Relaxed structures: Fm-3m Rh(111) on Fm-3m NaI(110)

10 cells of Rh(111) on 2 of NaI(110), with [1-21] along [1-10]; the film is strained by −2.9% and −4.9% in the plane and +2.4% along its normal. The learned potential PET-MAD placed the film on the substrate, for up to three pairs of terminations. DFT then relaxed up to 6 Å on each side of the interface, with the rest of the substrate held and the rest of the film rigid, and the same atoms of each slab alone.

The interface (I16Na16Rh60), relaxed in r2SCAN+rVV10:
92
Lattice="4.512 0 0 0 12.7618 0 0 0 43.2" pbc="T T F"
I 2.258 0.002 6.844
I 2.258 6.383 6.844
Na 2.253 3.196 7.103
Na 2.253 9.577 7.103
Na 0.004 0.003 9.034
Na 0.004 6.384 9.034
I 4.511 3.192 9.165
I 4.511 9.573 9.165
I 2.256 0 11.386
Na 2.256 3.19 11.386
I 2.256 6.381 11.386
Na 2.256 9.571 11.386
Na 0 0 13.642
I 0 3.19 13.642
Na 0 6.381 13.642
I 0 9.571 13.642
I 2.256 0 15.898
Na 2.256 3.19 15.898
I 2.256 6.381 15.898
Na 2.256 9.571 15.898
Na 4.511 -0.001 18.13
I 0.003 3.194 18.141
I 0.003 9.564 18.14
Na 4.509 6.378 18.151
I 2.252 -0.001 20.347
Na 2.266 3.177 20.374
I 2.251 6.376 20.397
Na 2.266 9.578 20.369
I 0.016 3.167 22.544
I 0.017 9.59 22.529
Na 4.495 12.76 22.528
Na 4.494 6.379 22.599
Rh 0.104 2.508 25.159
Rh 0.105 10.172 25.155
Rh 2.357 1.228 25.308
Rh 2.357 3.794 25.319
Rh 0.102 5.06 25.328
Rh 2.357 6.341 25.298
Rh 0.102 7.622 25.334
Rh 2.357 8.887 25.319
Rh 2.357 11.452 25.308
Rh 0.108 12.72 25.356
Rh 3.847 1.247 27.499
Rh 1.58 2.509 27.5
Rh 3.844 3.783 27.533
Rh 1.591 5.066 27.527
Rh 3.843 6.34 27.511
Rh 1.592 7.614 27.529
Rh 3.844 8.898 27.533
Rh 1.58 10.172 27.5
Rh 3.847 11.434 27.502
Rh 1.598 12.721 27.535
Rh 0.817 1.236 29.729
Rh 3.076 2.51 29.743
Rh 0.819 3.786 29.731
Rh 3.076 5.064 29.744
Rh 0.819 6.34 29.742
Rh 3.076 7.616 29.744
Rh 0.819 8.895 29.732
Rh 3.076 10.171 29.743
Rh 0.817 11.445 29.729
Rh 3.072 12.721 29.75
Rh 2.315 1.236 31.98
Rh 0.059 2.512 31.98
Rh 2.315 3.789 31.98
Rh 0.059 5.065 31.98
Rh 2.315 6.341 31.98
Rh 0.059 7.617 31.98
Rh 2.315 8.893 31.98
Rh 0.059 10.169 31.98
Rh 2.315 11.446 31.98
Rh 0.059 12.722 31.98
Rh 3.808 1.229 34.192
Rh 1.552 2.506 34.192
Rh 3.808 3.782 34.192
Rh 1.552 5.058 34.192
Rh 3.808 6.334 34.192
Rh 1.552 7.61 34.192
Rh 3.808 8.886 34.192
Rh 1.552 10.162 34.192
Rh 3.808 11.439 34.192
Rh 1.552 12.715 34.192
Rh 0.795 1.231 36.4
Rh 3.051 2.507 36.4
Rh 0.795 3.783 36.4
Rh 3.051 5.06 36.4
Rh 0.795 6.336 36.4
Rh 3.051 7.612 36.4
Rh 0.795 8.888 36.4
Rh 3.051 10.164 36.4
Rh 0.795 11.441 36.4
Rh 3.051 12.717 36.4

The strained slab of Fm-3m Rh(111) alone (Rh60), relaxed in r2SCAN+rVV10:
60
Lattice="4.512 0 0 0 12.7618 0 0 0 25.6" pbc="T T F"
Rh 2.359 1.234 7.24
Rh 0.102 2.51 7.24
Rh 2.359 3.787 7.24
Rh 0.103 5.063 7.24
Rh 2.358 6.339 7.24
Rh 0.103 7.615 7.24
Rh 2.358 8.891 7.24
Rh 0.103 10.168 7.24
Rh 2.359 11.444 7.24
Rh 0.103 12.72 7.24
Rh 3.84 1.234 9.457
Rh 1.584 2.51 9.457
Rh 3.84 3.787 9.457
Rh 1.584 5.063 9.457
Rh 3.84 6.339 9.457
Rh 1.584 7.615 9.457
Rh 3.84 8.891 9.457
Rh 1.584 10.168 9.457
Rh 3.84 11.444 9.457
Rh 1.584 12.72 9.457
Rh 0.817 1.234 11.675
Rh 3.072 2.51 11.675
Rh 0.817 3.786 11.675
Rh 3.072 5.063 11.675
Rh 0.817 6.339 11.675
Rh 3.072 7.615 11.675
Rh 0.817 8.891 11.675
Rh 3.072 10.167 11.675
Rh 0.817 11.443 11.675
Rh 3.072 12.72 11.675
Rh 2.313 1.235 13.918
Rh 0.057 2.511 13.918
Rh 2.313 3.787 13.918
Rh 0.057 5.063 13.918
Rh 2.313 6.339 13.918
Rh 0.057 7.616 13.918
Rh 2.313 8.892 13.918
Rh 0.057 10.168 13.918
Rh 2.313 11.444 13.918
Rh 0.057 12.72 13.918
Rh 3.806 1.228 16.13
Rh 1.55 2.504 16.13
Rh 3.806 3.78 16.13
Rh 1.55 5.056 16.13
Rh 3.806 6.332 16.13
Rh 1.55 7.609 16.13
Rh 3.806 8.885 16.13
Rh 1.55 10.161 16.13
Rh 3.806 11.437 16.13
Rh 1.55 12.713 16.13
Rh 0.793 1.23 18.339
Rh 3.049 2.506 18.339
Rh 0.793 3.782 18.339
Rh 3.049 5.058 18.339
Rh 0.793 6.334 18.339
Rh 3.049 7.61 18.339
Rh 0.793 8.887 18.339
Rh 3.049 10.163 18.339
Rh 0.793 11.439 18.339
Rh 3.049 12.715 18.339
